Computed properties of Ca3BiBrCl2 (P4/mmm)

Ca3BiBrCl2 was modelled from Ca3SbBr3 (Pm-3m; itself a constructed crystal) by replacing 66.7% of the Br by Cl in an ordered pattern, then replacing Sb by Bi.

Structure relaxed by r2SCAN in our DFT code. Relaxed separately: the hybrid HSE06 (VASP) and PBEsol (VASP).

Computing times, on virtual CPUs of a shared AMD EPYC server
Method | k-points | One run
r2SCAN (our DFT code) | 4×4×4 | 28 s on 1 CPU
PBEsol (VASP) | 4×4×4 | not given
r2SCAN+D4 (our DFT code) | 4×4×4 | 18 s on 1 CPU
DD-r2SCANH (our DFT code) | 2×2×2 | 42 s on 1 CPU
HSE06 (VASP) | 3×3×3 | not given
One run is the wall time to compute the 7-atom cell from scratch, at fixed geometry with those k-points, plus any analysis of its bands, orbitals and charges, which differs between methods. One run of DD-r2SCANH (our DFT code) leaves out the run for its permittivity. Semilocal runs correct the energies, forces and stresses of HSE06 (VASP) for a coarse k-mesh, and a single run's time leaves them out.

A machine-learned potential finds that this structure, once disturbed, distorts and gains at least 8 meV per atom. Spin-orbit coupling is left out of the properties listed below, though the crystal holds Bi. The formation energy's elemental references include the Br2 molecule. The HSE06 k-mesh is coarse, which can put its gap about 0.05 eV off.

The crystal is tetragonal (P4/mmm). Its primitive cell in JSON:
{"lattice_angstrom": [[6.0866, 0.0, 0.0], [0.0, 6.0866, 0.0], [0.0, 0.0, 5.9818]], "species": ["Ca", "Ca", "Ca", "Cl", "Cl", "Br", "Bi"], "fractional": [[0.0, 0.5, 0.5], [0.5, 0.0, 0.5], [0.5, 0.5, 0.0], [0.5, 0.0, 0.0], [0.0, 0.5, 0.0], [0.0, 0.0, 0.5], [0.5, 0.5, 0.5]]}

Property | r2SCAN | HSE06 | PBEsol
Band gap (eV) | 2.02 | 2.56 | 1.52
Formation energy (eV/atom) | −2.027 | −1.879 | −1.785
Volume per atom (Å³) | 31.66 | 32.09 | 30.71
Bulk modulus (GPa) | n/a | n/a | 33
Harmonic-mean electron mass (m_e) | 0.418 | 0.412 | 0.371

In r2SCAN the gap is direct; the valence edge is mainly Bi p; the conduction edge is mainly Ca d. The hybrid DD-r2SCANH in our DFT code disagrees on the band gap, giving 3.31 eV.

At 0 K, r2SCAN finds it unstable, with imaginary vibration at the zone centre (down to 33i cm⁻¹).